Relaxed structures from a DFT study of the reaction C6H13S* + H2 → HexSH + H* at a full inhibitor layer of hexanethiol (bound by HexSH → C6H13S* + ½ H2; 6.1 per nm²) on bare Cu(111)

They can include metastable forms and reference structures, such as a clean host or a free molecule. Learned potentials proposed many of the starting structures, and made any amorphous part.

A slab (C54Cu108H117S9), relaxed in r2SCAN+rVV10 with the first 54 atoms held:
288
Lattice="13.0813 0 0 -6.5407 11.3288 0 0 0 32.5" pbc="T T F"
Cu 2.907 0 6
Cu 7.267 0 6
Cu 11.628 0 6
Cu 0.727 1.259 6
Cu 5.087 1.259 6
Cu 9.448 1.259 6
Cu -1.454 2.518 6
Cu 2.907 2.518 6
Cu 7.267 2.518 6
Cu 0.727 3.776 6
Cu 5.087 3.776 6
Cu 9.448 3.776 6
Cu -1.454 5.035 6
Cu 2.907 5.035 6
Cu 7.267 5.035 6
Cu -3.634 6.294 6
Cu 0.727 6.294 6
Cu 5.087 6.294 6
Cu -1.454 7.553 6
Cu 2.907 7.553 6
Cu 7.267 7.553 6
Cu -3.634 8.811 6
Cu 0.727 8.811 6
Cu 5.087 8.811 6
Cu -5.814 10.07 6
Cu -1.453 10.07 6
Cu 2.907 10.07 6
Cu 1.454 0 8.056
Cu 5.814 0 8.056
Cu 10.174 0 8.056
Cu -0.727 1.259 8.056
Cu 3.634 1.259 8.056
Cu 7.994 1.259 8.056
Cu 1.454 2.518 8.056
Cu 5.814 2.518 8.056
Cu 10.174 2.518 8.056
Cu -0.727 3.776 8.056
Cu 3.634 3.776 8.056
Cu 7.994 3.776 8.056
Cu -2.907 5.035 8.056
Cu 1.454 5.035 8.056
Cu 5.814 5.035 8.056
Cu -0.727 6.294 8.056
Cu 3.634 6.294 8.056
Cu 7.994 6.294 8.056
Cu -2.907 7.553 8.056
Cu 1.454 7.553 8.056
Cu 5.814 7.553 8.056
Cu -5.087 8.811 8.056
Cu -0.727 8.811 8.056
Cu 3.634 8.811 8.056
Cu -2.907 10.07 8.056
Cu 1.454 10.07 8.056
Cu 5.814 10.07 8.056
Cu 2.164 1.248 10.094
Cu 6.524 1.248 10.094
Cu 10.885 1.248 10.095
Cu 0 2.514 10.093
Cu 4.361 2.514 10.093
Cu 8.721 2.514 10.093
Cu 2.178 3.76 10.133
Cu 6.539 3.76 10.133
Cu 10.9 3.76 10.133
Cu -0.016 5.024 10.094
Cu 4.344 5.024 10.095
Cu 8.705 5.025 10.094
Cu -2.18 6.29 10.093
Cu 2.181 6.29 10.093
Cu 6.541 6.29 10.093
Cu -0.002 7.536 10.133
Cu 4.359 7.536 10.133
Cu 8.719 7.536 10.133
Cu -2.196 8.801 10.094
Cu 2.164 8.801 10.095
Cu 6.525 8.801 10.095
Cu -4.36 10.066 10.093
Cu 0.001 10.066 10.093
Cu 4.361 10.066 10.093
Cu -2.182 11.313 10.133
Cu 2.179 11.312 10.133
Cu 6.539 11.312 10.133
Cu 0.758 1.287 12.146
Cu 5.117 1.287 12.147
Cu 9.477 1.288 12.147
Cu 2.898 2.522 12.146
Cu 7.258 2.521 12.145
Cu 11.619 2.521 12.147
Cu 0.675 3.757 12.144
Cu 5.036 3.757 12.145
Cu 9.396 3.757 12.144
Cu -1.423 5.064 12.146
Cu 2.937 5.063 12.147
Cu 7.298 5.063 12.146
Cu 0.718 6.298 12.146
Cu 5.078 6.298 12.145
Cu 9.439 6.297 12.146
Cu -1.505 7.533 12.145
Cu 2.856 7.533 12.144
Cu 7.216 7.532 12.144
Cu -3.603 8.839 12.146
Cu 0.757 8.84 12.147
Cu 5.117 8.839 12.146
Cu -1.463 10.074 12.145
Cu 2.897 10.075 12.146
Cu 7.258 10.074 12.147
Cu -3.685 11.309 12.144
Cu 0.675 11.31 12.145
Cu 5.035 11.309 12.144
S 3.652 1.209 13.915
S 8.013 1.208 13.915
S 12.376 1.205 13.913
S 1.472 4.985 13.915
S 5.831 4.986 13.915
S 10.195 4.98 13.914
S -0.71 8.761 13.915
S 3.652 8.763 13.915
S 8.014 8.758 13.914
H 1.996 2.332 15.257
H 6.346 2.312 15.258
H 10.713 2.304 15.264
H -0.838 3.193 15.264
H 3.539 3.201 15.261
H 7.877 3.203 15.256
H -0.185 6.107 15.257
H 4.161 6.083 15.259
H 8.532 6.08 15.264
H -3.018 6.969 15.262
H 1.358 6.976 15.262
H 5.688 6.98 15.257
H -2.37 9.878 15.256
H 1.985 9.86 15.262
H 6.352 9.861 15.265
H -5.196 10.746 15.265
H -0.83 10.752 15.261
H 3.512 10.757 15.258
C 3.078 2.215 15.36
C 7.43 2.21 15.359
C 11.797 2.2 15.363
C 0.897 5.989 15.36
C 5.245 5.985 15.359
C 9.616 5.977 15.362
C -1.287 9.764 15.36
C 3.069 9.762 15.361
C 7.436 9.754 15.363
H 3.024 0.517 16.671
H 7.409 0.514 16.672
H 11.775 0.497 16.667
H 0.206 1.377 16.667
H 4.552 1.371 16.671
H 8.919 1.397 16.672
C 3.466 1.521 16.652
C 7.83 1.526 16.652
C 12.199 1.508 16.651
H 0.84 4.292 16.671
H 5.232 4.289 16.671
H 9.598 4.274 16.668
H 2.37 5.143 16.671
H -1.973 5.157 16.667
H 6.739 5.178 16.67
C 1.284 5.295 16.652
C 5.649 5.302 16.652
C 10.02 5.287 16.651
H -1.337 8.067 16.67
H 3.058 8.065 16.673
H 7.408 8.051 16.667
H -4.157 8.926 16.666
H 0.188 8.924 16.671
H 4.564 8.956 16.671
C -0.898 9.072 16.652
C 3.475 9.079 16.653
C 7.836 9.061 16.651
C 3.035 2.292 17.895
C 7.383 2.29 17.894
C 11.757 2.268 17.898
H 1.948 2.446 17.876
H 6.293 2.419 17.875
H 10.667 2.399 17.882
H -0.904 3.281 17.88
H 3.477 3.297 17.877
H 7.803 3.304 17.874
C 9.577 6.046 17.898
C 0.854 6.068 17.895
C 5.2 6.064 17.895
H -0.232 6.223 17.876
H 4.11 6.188 17.877
H 8.487 6.176 17.882
H -3.084 7.059 17.88
H 1.298 7.071 17.877
H 5.615 7.08 17.875
C -1.332 9.842 17.895
C 3.025 9.841 17.896
C 7.398 9.822 17.898
H -2.419 9.992 17.875
H 1.935 9.965 17.878
H 6.31 9.96 17.883
H -5.256 10.833 17.881
H -0.893 10.847 17.876
H 3.44 10.857 17.875
H 2.985 0.583 19.202
H 7.374 0.581 19.202
H 11.748 0.555 19.202
H 0.175 1.439 19.201
H 4.513 1.432 19.202
H 8.88 1.467 19.202
C 3.426 1.588 19.188
C 7.791 1.597 19.187
C 12.166 1.57 19.188
H 9.568 4.333 19.201
H 0.801 4.359 19.203
H 5.2 4.355 19.203
H -2.005 5.216 19.2
H 2.331 5.206 19.203
H 6.703 5.247 19.202
C 9.987 5.348 19.188
C 1.245 5.364 19.188
C 5.612 5.372 19.188
H -1.376 8.133 19.203
H 3.026 8.133 19.205
H 7.378 8.109 19.202
H -4.189 8.983 19.201
H 0.149 8.987 19.202
H 4.528 9.026 19.203
C -0.938 9.14 19.188
C 7.804 9.121 19.189
C 3.437 9.15 19.189
C 3.006 2.344 20.441
C 7.352 2.343 20.44
C 11.73 2.315 20.443
H 10.642 2.446 20.423
H 1.921 2.5 20.42
H 6.263 2.472 20.418
H -0.934 3.328 20.422
H 3.447 3.348 20.42
H 7.768 3.357 20.419
C 0.825 6.121 20.441
C 5.172 6.117 20.44
C 9.552 6.093 20.443
H 4.083 6.243 20.42
H 8.464 6.225 20.424
H -0.26 6.276 20.42
H -3.11 7.106 20.423
H 1.265 7.125 20.418
H 5.584 7.133 20.418
C -1.36 9.895 20.44
C 2.996 9.895 20.441
C 7.373 9.868 20.443
H -2.446 10.047 20.42
H 1.907 10.02 20.42
H 6.286 10.007 20.423
H -5.284 10.879 20.423
H -0.923 10.9 20.418
H 3.408 10.911 20.419
C 3.399 1.639 21.732
C 7.759 1.647 21.731
C 12.14 1.618 21.733
C 1.218 5.417 21.732
C 5.583 5.424 21.732
C 9.961 5.394 21.732
C -0.964 9.193 21.732
C 3.407 9.202 21.733
C 7.778 9.169 21.733
H 2.944 0.647 21.794
H 7.328 0.644 21.792
H 11.706 0.616 21.796
H 0.145 1.507 21.794
H 4.483 1.504 21.794
H 8.846 1.537 21.795
H 0.763 4.425 21.795
H 5.153 4.421 21.796
H 9.525 4.393 21.795
H -2.034 5.28 21.791
H 2.301 5.282 21.795
H 6.67 5.316 21.793
H -1.416 8.199 21.796
H 2.979 8.198 21.796
H 7.338 8.169 21.795
H -4.218 9.05 21.794
H 0.12 9.061 21.793
H 4.494 9.097 21.796
H 3.083 2.207 22.61
H 7.429 2.206 22.609
H 11.813 2.179 22.611
H 0.901 5.985 22.61
H 5.254 5.985 22.609
H 9.637 5.955 22.611
H 7.454 9.731 22.612
H -1.281 9.761 22.609
H 3.075 9.762 22.61

A slab (C54Cu108H119S9), relaxed in r2SCAN+rVV10 with the first 54 atoms held:
290
Lattice="13.0813 0 0 -6.5407 11.3288 0 0 0 32.5" pbc="T T F"
Cu 2.907 0 6
Cu 7.267 0 6
Cu 11.628 0 6
Cu 0.727 1.259 6
Cu 5.087 1.259 6
Cu 9.448 1.259 6
Cu -1.454 2.518 6
Cu 2.907 2.518 6
Cu 7.267 2.518 6
Cu 0.727 3.776 6
Cu 5.087 3.776 6
Cu 9.448 3.776 6
Cu -1.454 5.035 6
Cu 2.907 5.035 6
Cu 7.267 5.035 6
Cu -3.634 6.294 6
Cu 0.727 6.294 6
Cu 5.087 6.294 6
Cu -1.454 7.553 6
Cu 2.907 7.553 6
Cu 7.267 7.553 6
Cu -3.634 8.811 6
Cu 0.727 8.811 6
Cu 5.087 8.811 6
Cu -5.814 10.07 6
Cu -1.453 10.07 6
Cu 2.907 10.07 6
Cu 1.454 0 8.056
Cu 5.814 0 8.056
Cu 10.174 0 8.056
Cu -0.727 1.259 8.056
Cu 3.634 1.259 8.056
Cu 7.994 1.259 8.056
Cu 1.454 2.518 8.056
Cu 5.814 2.518 8.056
Cu 10.174 2.518 8.056
Cu -0.727 3.776 8.056
Cu 3.634 3.776 8.056
Cu 7.994 3.776 8.056
Cu -2.907 5.035 8.056
Cu 1.454 5.035 8.056
Cu 5.814 5.035 8.056
Cu -0.727 6.294 8.056
Cu 3.634 6.294 8.056
Cu 7.994 6.294 8.056
Cu -2.907 7.553 8.056
Cu 1.454 7.553 8.056
Cu 5.814 7.553 8.056
Cu -5.087 8.811 8.056
Cu -0.727 8.811 8.056
Cu 3.634 8.811 8.056
Cu -2.907 10.07 8.056
Cu 1.454 10.07 8.056
Cu 5.814 10.07 8.056
Cu 2.164 1.249 10.095
Cu 6.523 1.246 10.098
Cu 10.887 1.248 10.092
Cu -0.001 2.508 10.083
Cu 4.363 2.512 10.093
Cu 8.718 2.51 10.088
Cu 2.184 3.763 10.127
Cu 6.54 3.757 10.134
Cu 10.899 3.761 10.13
Cu -0.016 5.03 10.098
Cu 4.339 5.025 10.105
Cu 8.704 5.025 10.091
Cu -2.179 6.291 10.096
Cu 2.179 6.289 10.106
Cu 6.54 6.287 10.094
Cu -0.002 7.538 10.133
Cu 4.359 7.533 10.136
Cu 8.721 7.536 10.131
Cu -2.196 8.8 10.094
Cu 2.164 8.797 10.1
Cu 6.529 8.801 10.089
Cu -4.358 10.066 10.092
Cu 0.002 10.066 10.094
Cu 4.361 10.065 10.089
Cu -2.181 11.311 10.134
Cu 2.177 11.309 10.131
Cu 6.541 11.312 10.135
Cu 9.483 1.28 12.136
Cu -1.454 2.527 12.146
Cu 2.896 2.525 12.142
Cu 9.39 3.74 12.127
Cu 0.69 3.761 12.108
Cu 5.039 3.753 12.142
Cu 7.302 5.06 12.146
Cu 9.441 6.298 12.144
Cu -1.507 7.536 12.148
Cu 7.22 7.531 12.137
Cu -3.599 8.842 12.147
Cu 5.134 8.84 12.132
Cu -5.816 10.077 12.146
Cu -1.461 10.071 12.146
Cu 2.901 10.071 12.146
Cu -3.679 11.313 12.143
Cu 5.038 11.309 12.14
Cu 0.76 1.293 12.154
Cu 5.112 1.281 12.154
Cu 7.256 2.51 12.152
Cu -1.429 5.057 12.157
Cu 2.925 5.051 12.178
Cu 0.702 6.314 12.159
Cu 5.079 6.29 12.156
Cu 2.866 7.535 12.158
Cu 0.756 8.843 12.153
Cu 0.676 11.306 12.15
S 3.639 1.236 13.923
S 8.013 1.177 13.916
S 12.379 1.209 13.911
S 10.094 4.94 13.905
S 5.862 4.964 13.919
S 1.502 5.149 13.945
S -5.045 8.763 13.909
S -0.699 8.754 13.927
S 3.713 8.795 13.911
H 8.342 6.053 15.136
H 2.016 2.445 15.24
H -2.325 9.973 15.227
H -5.027 10.761 15.248
H -0.751 10.785 15.22
H 3.451 10.805 15.221
H 6.241 2.042 15.293
H 10.787 2.377 15.288
H 7.628 3.138 15.258
H -0.724 3.199 15.266
H 3.599 3.24 15.254
H 4.274 6.11 15.306
H 0.72 6.944 15.336
H 2.474 6.915 15.254
H 5.825 6.96 15.272
C -1.249 9.82 15.341
H 6.474 9.966 15.285
C 7.331 2.094 15.373
C -1.215 2.227 15.368
C 3.09 2.277 15.356
H -1.033 5.74 15.433
C 9.393 5.856 15.354
C 5.353 5.98 15.383
C 1.591 6.293 15.398
H -3.161 6.813 15.378
H 2.05 9.731 15.363
C -5.531 9.797 15.364
C 3.143 9.769 15.381
H -0.976 5.98 16.136
H 0.256 1.325 16.646
C -0.824 1.513 16.648
H -2.488 4.626 16.643
H 0.936 4.642 16.603
C 9.596 5.069 16.638
C -5.147 9.087 16.649
H 4.808 9.261 16.64
H 7.61 0.409 16.674
H 11.778 0.527 16.673
H 2.934 0.595 16.673
H 4.505 1.358 16.677
C 7.853 1.478 16.658
H 8.948 1.538 16.665
C 3.431 1.572 16.655
H 8.897 4.227 16.671
H 5.318 4.274 16.685
H 6.836 5.144 16.686
C 5.75 5.282 16.67
C 1.629 5.488 16.683
H 3.493 8.113 16.703
H 7.459 8.099 16.669
H -1.384 8.164 16.69
H -4.066 8.899 16.653
H 0.181 8.949 16.685
C -0.898 9.146 16.654
C 3.715 9.184 16.659
H 2.623 5.046 16.805
H 0.221 6.64 17.833
H -3.031 6.841 17.771
H 6.205 2.082 17.915
C 7.3 2.145 17.915
C -1.204 2.297 17.899
C 3.042 2.367 17.897
H 10.798 2.496 17.895
H 1.968 2.592 17.873
H 7.532 3.216 17.901
H -0.719 3.282 17.874
H 3.55 3.339 17.883
C 9.435 5.938 17.882
C 5.315 6.044 17.918
H 4.225 6.174 17.908
C 1.262 6.306 17.917
H 5.734 7.059 17.898
H 2.071 9.807 17.903
C -5.537 9.864 17.902
C 3.168 9.859 17.914
C -1.301 9.953 17.883
H 6.467 10.062 17.893
H -2.379 10.153 17.859
H -5.057 10.849 17.889
H -0.812 10.935 17.858
H 3.415 10.928 17.9
H 8.401 6.295 17.961
H 1.864 7.222 17.956
H 0.89 4.577 19.144
H -2.183 4.958 19.112
H 7.595 0.461 19.224
H 11.774 0.589 19.204
H 2.891 0.665 19.207
H 0.254 1.379 19.191
H 4.461 1.426 19.213
C 7.845 1.529 19.197
C -0.826 1.576 19.186
C 3.386 1.643 19.193
H 8.943 1.574 19.183
H 5.318 4.328 19.219
H 9.295 4.267 19.239
H 6.818 5.225 19.224
C 9.834 5.222 19.165
C 5.727 5.346 19.208
C 1.441 5.525 19.211
H 7.431 8.149 19.199
H 3.426 8.162 19.213
H -1.425 8.251 19.19
H -4.086 8.932 19.193
H 0.137 9.036 19.196
C -5.165 9.134 19.188
C -0.942 9.238 19.179
C 3.686 9.227 19.2
H 4.783 9.262 19.211
H 2.496 5.243 19.321
H -2.984 7.007 20.329
C -1.209 2.348 20.441
C 3.004 2.424 20.444
H 10.794 2.546 20.426
H 1.928 2.635 20.422
H -0.73 3.334 20.413
H 7.608 3.267 20.438
H 3.496 3.404 20.419
C 9.577 6.047 20.419
H 4.195 6.202 20.448
C 0.985 6.287 20.448
H -0.088 6.494 20.366
H 5.69 7.104 20.445
C -5.547 9.898 20.449
H 2.047 9.875 20.426
C -1.335 10.006 20.433
H 6.457 10.096 20.438
H -2.413 10.2 20.415
H -5.07 10.884 20.43
H -0.857 10.993 20.414
H 6.233 2.193 20.451
C 7.329 2.207 20.459
C 5.285 6.085 20.465
H 8.511 6.296 20.471
H 1.476 7.268 20.467
C 3.143 9.893 20.458
H 3.419 10.954 20.453
C -0.835 1.632 21.731
C 7.842 1.569 21.742
C 3.363 1.709 21.74
H -2.001 5.142 21.696
C -3.075 5.35 21.702
C 1.27 5.549 21.75
C -5.171 9.172 21.733
C 3.626 9.239 21.745
C -0.964 9.283 21.721
H 7.543 0.519 21.808
H 2.865 0.738 21.809
H 11.753 0.658 21.798
H 0.243 1.457 21.787
H 4.439 1.527 21.806
H 8.935 1.6 21.788
H 5.285 4.38 21.809
H 9.489 4.393 21.823
H 0.776 4.574 21.768
H 6.791 5.295 21.817
C 5.703 5.39 21.753
H 3.31 8.194 21.799
H 7.413 8.2 21.798
H -1.448 8.304 21.777
H -4.093 8.99 21.782
H 0.115 9.115 21.782
H 4.718 9.252 21.811
H 2.342 5.372 21.875
H 7.457 2.082 22.626
H -1.125 2.212 22.61
H 3.069 2.297 22.613
H 5.365 5.941 22.633
H -3.293 5.96 22.581
H 0.921 6.116 22.616
H -5.453 9.75 22.616
H 3.234 9.753 22.626
H -1.264 9.854 22.602

A slab (C54Cu108H119S9), relaxed in r2SCAN+rVV10 with the first 54 atoms held:
290
Lattice="13.0813 0 0 -6.5407 11.3288 0 0 0 32.5" pbc="T T F"
Cu 2.907 0 6
Cu 7.267 0 6
Cu 11.628 0 6
Cu 0.727 1.259 6
Cu 5.087 1.259 6
Cu 9.448 1.259 6
Cu -1.454 2.518 6
Cu 2.907 2.518 6
Cu 7.267 2.518 6
Cu 0.727 3.776 6
Cu 5.087 3.776 6
Cu 9.448 3.776 6
Cu -1.454 5.035 6
Cu 2.907 5.035 6
Cu 7.267 5.035 6
Cu -3.634 6.294 6
Cu 0.727 6.294 6
Cu 5.087 6.294 6
Cu -1.454 7.553 6
Cu 2.907 7.553 6
Cu 7.267 7.553 6
Cu -3.634 8.811 6
Cu 0.727 8.811 6
Cu 5.087 8.811 6
Cu -5.814 10.07 6
Cu -1.453 10.07 6
Cu 2.907 10.07 6
Cu 1.454 0 8.056
Cu 5.814 0 8.056
Cu 10.174 0 8.056
Cu -0.727 1.259 8.056
Cu 3.634 1.259 8.056
Cu 7.994 1.259 8.056
Cu 1.454 2.518 8.056
Cu 5.814 2.518 8.056
Cu 10.174 2.518 8.056
Cu -0.727 3.776 8.056
Cu 3.634 3.776 8.056
Cu 7.994 3.776 8.056
Cu -2.907 5.035 8.056
Cu 1.454 5.035 8.056
Cu 5.814 5.035 8.056
Cu -0.727 6.294 8.056
Cu 3.634 6.294 8.056
Cu 7.994 6.294 8.056
Cu -2.907 7.553 8.056
Cu 1.454 7.553 8.056
Cu 5.814 7.553 8.056
Cu -5.087 8.811 8.056
Cu -0.727 8.811 8.056
Cu 3.634 8.811 8.056
Cu -2.907 10.07 8.056
Cu 1.454 10.07 8.056
Cu 5.814 10.07 8.056
Cu 2.164 1.249 10.094
Cu 6.523 1.245 10.098
Cu 10.886 1.248 10.092
Cu -0.002 2.508 10.082
Cu 4.362 2.512 10.092
Cu 8.717 2.509 10.089
Cu 2.183 3.763 10.126
Cu 6.54 3.757 10.135
Cu 10.898 3.76 10.13
Cu -0.017 5.029 10.098
Cu 4.339 5.025 10.105
Cu 8.704 5.024 10.091
Cu -2.18 6.29 10.096
Cu 2.179 6.288 10.106
Cu 6.54 6.288 10.096
Cu -0.002 7.538 10.133
Cu 4.359 7.533 10.137
Cu 8.72 7.536 10.131
Cu -2.196 8.8 10.094
Cu 2.164 8.796 10.101
Cu 6.529 8.8 10.089
Cu -4.358 10.066 10.091
Cu 0.002 10.065 10.094
Cu 4.36 10.065 10.09
Cu -2.181 11.311 10.134
Cu 2.177 11.308 10.131
Cu 6.54 11.312 10.134
Cu 9.482 1.279 12.136
Cu -1.456 2.527 12.144
Cu 2.895 2.524 12.142
Cu 9.389 3.739 12.127
Cu 0.688 3.761 12.108
Cu 5.037 3.751 12.14
Cu 7.301 5.06 12.147
Cu 9.439 6.298 12.144
Cu -1.509 7.535 12.148
Cu 7.22 7.533 12.14
Cu -3.601 8.842 12.147
Cu 5.134 8.841 12.132
Cu -5.817 10.079 12.144
Cu -1.461 10.069 12.145
Cu 2.901 10.07 12.147
Cu -3.68 11.313 12.143
Cu 0.675 11.304 12.149
Cu 5.038 11.31 12.141
Cu 0.759 1.294 12.153
Cu 5.111 1.28 12.154
Cu 7.255 2.509 12.153
Cu -1.432 5.056 12.157
Cu 2.925 5.05 12.177
Cu 0.7 6.313 12.158
Cu 5.08 6.289 12.157
Cu 2.865 7.534 12.158
Cu 0.755 8.841 12.153
S 3.634 1.233 13.922
S 8.015 1.174 13.916
S 12.377 1.214 13.912
S 10.087 4.944 13.906
S 5.857 4.953 13.919
S 1.502 5.147 13.943
S -5.05 8.776 13.91
S -0.7 8.752 13.928
S 3.713 8.789 13.911
H 8.336 6.067 15.131
H 2 2.423 15.243
H -2.337 9.959 15.225
H -0.769 10.783 15.223
H 3.45 10.796 15.225
H 6.246 2.042 15.293
H 10.775 2.389 15.273
H 7.639 3.131 15.265
H -0.733 3.204 15.266
H 3.572 3.238 15.251
H 4.265 6.095 15.305
H 0.714 6.941 15.333
H 2.468 6.915 15.254
H 5.816 6.945 15.277
C -1.26 9.813 15.342
H 6.463 9.983 15.276
H -5.034 10.771 15.25
C 7.336 2.088 15.376
C -1.228 2.234 15.364
C 3.076 2.269 15.355
H -1.041 5.736 15.424
C 9.387 5.866 15.351
C 5.344 5.964 15.383
C 1.585 6.291 15.396
H -3.165 6.822 15.372
H 2.049 9.722 15.364
C -5.543 9.81 15.363
C 3.142 9.76 15.382
H -0.978 5.976 16.126
C -0.853 1.52 16.648
H 0.932 4.638 16.599
C 9.584 5.083 16.638
H 4.808 9.251 16.64
H 7.6 0.397 16.672
H 11.74 0.538 16.672
H 2.953 0.584 16.673
H 0.226 1.321 16.652
H 4.509 1.377 16.677
C 7.853 1.464 16.659
H 8.949 1.513 16.665
C 3.43 1.57 16.654
H 8.889 4.239 16.668
H 5.304 4.255 16.682
H -2.498 4.645 16.65
H 6.824 5.121 16.685
C 5.739 5.262 16.669
C 1.622 5.486 16.681
H 3.495 8.1 16.7
H 7.424 8.116 16.671
H -1.388 8.155 16.688
H -4.093 8.899 16.659
H 0.172 8.951 16.687
C -5.171 9.098 16.65
C -0.908 9.14 16.654
C 3.715 9.172 16.659
H 2.618 5.046 16.805
H 0.208 6.631 17.83
H -3.063 6.862 17.769
H 6.212 2.082 17.917
C 7.308 2.133 17.918
C -1.232 2.31 17.895
C 3.027 2.358 17.897
H 10.772 2.519 17.886
H 1.948 2.561 17.873
H 7.552 3.201 17.907
H -0.738 3.29 17.87
H 3.515 3.34 17.883
C 5.306 6.023 17.919
C 9.411 5.954 17.88
H 4.218 6.159 17.908
C 1.25 6.302 17.915
H 5.732 7.034 17.903
H 2.069 9.789 17.903
C 3.166 9.842 17.915
C -5.557 9.883 17.9
C -1.318 9.943 17.883
H -2.398 10.136 17.857
H 6.449 10.094 17.887
H -5.066 10.863 17.886
H -0.836 10.928 17.861
H 3.411 10.911 17.905
H 8.374 6.301 17.956
H 1.848 7.221 17.956
H 0.886 4.569 19.139
H -2.199 4.99 19.115
H 7.583 0.443 19.225
H 11.723 0.606 19.203
H 2.915 0.651 19.205
H 0.211 1.377 19.192
H 4.465 1.451 19.214
C 7.846 1.508 19.199
H 8.944 1.541 19.185
C -0.866 1.587 19.185
C 3.386 1.642 19.193
H 5.294 4.303 19.216
H 9.287 4.282 19.237
H 6.802 5.187 19.223
C 9.815 5.243 19.165
C 5.712 5.318 19.208
C 1.432 5.52 19.209
H 3.426 8.142 19.21
H -1.436 8.239 19.188
H 7.389 8.173 19.201
H -4.12 8.938 19.196
H 0.122 9.032 19.197
C -5.197 9.153 19.188
C -0.958 9.228 19.179
C 3.683 9.208 19.201
H 4.78 9.244 19.213
H 2.488 5.244 19.318
H -3.027 7.031 20.33
C -1.242 2.365 20.437
C 2.982 2.412 20.443
H 1.902 2.597 20.419
H 10.763 2.574 20.421
H 7.629 3.247 20.441
H -0.753 3.346 20.409
H 3.45 3.403 20.42
C 9.545 6.064 20.418
H 4.187 6.183 20.448
C 0.971 6.277 20.446
H -0.103 6.482 20.362
H 5.688 7.073 20.448
H 2.041 9.846 20.427
C -5.573 9.922 20.447
C -1.357 9.992 20.434
H 6.433 10.132 20.435
H -2.436 10.181 20.413
H -5.085 10.903 20.428
H -0.884 10.981 20.418
H 6.242 2.189 20.455
C 7.338 2.191 20.462
C 5.275 6.058 20.466
H 8.476 6.3 20.47
H 1.459 7.26 20.468
C 3.138 9.869 20.459
H 3.409 10.93 20.456
C 7.845 1.546 21.744
C -0.877 1.647 21.729
C 3.355 1.705 21.74
H -2.023 5.176 21.695
C -3.099 5.371 21.701
C 1.255 5.537 21.746
C -5.206 9.194 21.733
C 3.623 9.216 21.746
C -0.986 9.268 21.721
H 7.535 0.499 21.809
H 2.881 0.722 21.808
H 11.701 0.678 21.796
H 0.199 1.46 21.785
H 4.436 1.549 21.808
H 8.938 1.565 21.789
H 5.262 4.349 21.805
H 9.476 4.408 21.822
H 0.764 4.56 21.761
H 6.774 5.254 21.817
C 5.687 5.355 21.752
H 3.311 8.169 21.799
H 7.369 8.227 21.797
H -1.467 8.287 21.774
H -4.13 9.002 21.784
H 0.094 9.103 21.783
H 4.715 9.233 21.81
H 2.327 5.363 21.874
H 7.466 2.063 22.628
H -1.161 2.232 22.607
H 3.047 2.285 22.613
H 5.351 5.906 22.634
H -3.324 5.978 22.581
H 0.902 6.1 22.613
H 3.23 9.727 22.627
H -5.485 9.775 22.615
H -1.289 9.836 22.602
